Relaxed surfaces of MgMn2O3 (P-3m1)

Miller indices refer to the conventional cell with roughly a = 3.1 Å, c = 7.6 Å. A slab's termination, or an adsorbate's site, needn't be the most stable one. Unless it was free, the lattice is the bulk crystal's, which may come from another functional.

A (01-12) slab (6 Mg, 12 Mn and 18 O atoms), relaxed in r2SCAN+U:
36
Lattice="3.0925 0 0 0 9.2719 0 0 0 25.3452" pbc="T T F"
O 1.546 1.525 7.192
O 1.546 7.632 7.197
Mn 0 9.202 7.194
Mg 0 3.017 7.31
O 1.546 4.49 7.287
Mn 0 6.065 7.254
Mn 1.546 1.434 9.375
O 0 3.048 9.37
Mg 1.546 4.526 9.409
Mn 1.546 7.578 9.409
O 0 9.142 9.39
O 0 5.987 9.455
O 1.546 4.558 11.524
O 1.546 1.379 11.583
Mn 0 2.955 11.556
Mg 0 6.026 11.582
O 1.546 7.493 11.637
Mn 0 9.082 11.614
Mn 1.546 4.467 13.731
O 0 6.056 13.708
Mn 1.546 1.322 13.79
O 0 2.898 13.762
Mg 1.546 7.522 13.764
O 0 8.991 13.821
Mn 0 5.971 15.936
O 1.546 7.561 15.89
Mg 0 9.023 15.936
O 1.546 1.229 15.975
Mn 0 2.843 15.97
O 1.546 4.407 15.955
Mg 1.546 1.26 18.035
O 0 5.917 18.148
Mn 1.546 7.484 18.092
O 0 9.059 18.058
O 0 2.752 18.153
Mn 1.546 4.347 18.152

A (01-13) slab (12 Mg, 24 Mn and 36 O atoms), relaxed in r2SCAN+U:
72
Lattice="6.1356 0 0 1.4866 11.0759 0 0 0 25.3598" pbc="T T F"
O 1.528 3.979 7.129
Mn 2.995 2.759 7.494
Mn 6.194 2.764 7.488
O 4.588 1.504 7.816
O 1.523 1.273 7.914
Mg 1.492 11.001 8.231
Mg 4.529 10.998 8.228
O 3.016 9.555 8.408
O 6.085 9.639 8.374
Mn 1.513 8.03 8.689
Mn 4.579 8.021 8.688
Mn 1.498 4.993 8.93
O 3.056 6.5 8.987
O 6.091 6.53 8.965
Mn 4.56 4.993 9.331
O 3.06 3.396 9.616
O 6.07 3.403 9.621
Mg 4.575 1.968 9.948
Mg 1.508 1.949 9.952
O 3.065 0.492 10.201
O 6.105 0.496 10.201
Mn 3.026 9.963 10.566
Mn 6.081 9.971 10.562
O 1.47 8.43 10.844
O 4.55 8.416 10.848
Mn 6.098 6.832 11.143
Mn 2.97 6.841 11.153
O 1.474 5.331 11.536
O 4.541 5.315 11.489
Mg 2.996 3.898 11.73
Mg 6.105 3.896 11.734
O 1.498 2.434 11.98
O 4.56 2.438 11.996
Mn 3.044 0.89 12.366
Mn 6.105 0.881 12.356
O 2.982 10.382 12.674
O 6.05 10.374 12.686
Mn 1.441 8.799 13.003
Mn 4.502 8.79 12.993
O 2.986 7.243 13.363
O 6.048 7.246 13.38
Mg 1.44 5.784 13.626
Mg 4.549 5.782 13.63
O 6.072 4.349 13.823
O 3.004 4.365 13.871
Mn 1.448 2.848 14.217
Mn 4.575 2.84 14.206
O 2.996 1.265 14.512
O 6.075 1.251 14.516
Mn 2.951 10.785 14.798
Mn 6.006 10.793 14.794
O 1.441 9.184 15.158
O 4.48 9.188 15.158
Mg 2.97 7.712 15.412
Mg 6.037 7.731 15.408
O 1.475 6.278 15.739
O 4.486 6.285 15.744
Mn 2.986 4.688 16.029
O 1.455 3.151 16.395
O 4.489 3.18 16.373
Mn 6.048 4.688 16.429
Mn 2.966 1.66 16.672
Mn 6.032 1.65 16.67
O 1.461 0.042 16.985
O 4.53 0.125 16.952
Mg 1.405 9.756 17.129
Mg 4.503 9.759 17.132
O 6.023 8.408 17.446
O 2.958 8.176 17.544
Mn 1.352 6.916 17.872
Mn 4.551 6.921 17.866
O 6.018 5.701 18.231
